Relaxed point defects in NAsMg3 (Cmcm)

Each is one defect in a periodic cell, named by the atoms that it adds and removes. Nearby atoms may have rearranged, and its site needn't be the most stable one. Unless it was free, the lattice is the bulk crystal's, which may come from another functional.

One N vacancy (As12Mg36N11), relaxed in r2SCAN:
59
Lattice="10.168 0 0 -5.084 5.7354 -7.9859 5.084 5.7354 7.9859" pbc="T T T"
Mg -1.728 5.069 -5.98
Mg 1.728 5.069 -5.98
Mg 5.084 5.13 -5.984
Mg 3.395 7.106 -4.386
Mg 6.773 7.106 -4.386
Mg 0 7.146 -4.321
N -1.683 5.742 -3.988
N 1.683 5.742 -3.988
N 5.084 5.718 -3.962
Mg 3.398 4.335 -3.634
Mg 6.77 4.335 -3.634
Mg 0 4.352 -3.63
As 1.695 2.815 -1.98
As 5.084 2.794 -2.005
As 8.473 2.815 -1.98
Mg 1.693 6.417 -1.992
Mg 5.084 6.4 -1.995
Mg 8.476 6.417 -1.992
As 3.417 8.509 -2.023
As 6.751 8.509 -2.023
As 0 8.59 -1.944
Mg 0 4.334 -0.365
Mg 3.396 4.345 -0.362
Mg 6.772 4.345 -0.362
Mg 1.89 10.017 -0.401
Mg 8.278 10.017 -0.401
Mg 5.084 10.069 -0.338
N 3.471 0 0
N 6.697 0 0
N 1.704 5.735 0
N 5.084 5.735 0
N 8.464 5.735 0
Mg 5.084 1.402 0.338
Mg 1.89 1.454 0.401
Mg 8.278 1.454 0.401
Mg 3.396 7.126 0.362
Mg 6.772 7.126 0.362
Mg 10.168 7.137 0.365
As 10.168 2.881 1.944
As 3.417 2.962 2.023
As 6.751 2.962 2.023
Mg 1.693 5.054 1.992
Mg 5.084 5.071 1.995
Mg 8.476 5.054 1.992
As 1.695 8.655 1.98
As 5.084 8.677 2.005
As 8.473 8.655 1.98
Mg 3.398 7.136 3.634
Mg 6.77 7.136 3.634
Mg 10.168 7.119 3.63
N 8.485 5.729 3.988
N 11.851 5.729 3.988
N 5.084 5.753 3.962
Mg 10.168 4.325 4.321
Mg 3.395 4.365 4.386
Mg 6.773 4.365 4.386
Mg 5.084 6.341 5.984
Mg 8.44 6.402 5.98
Mg 11.896 6.402 5.98
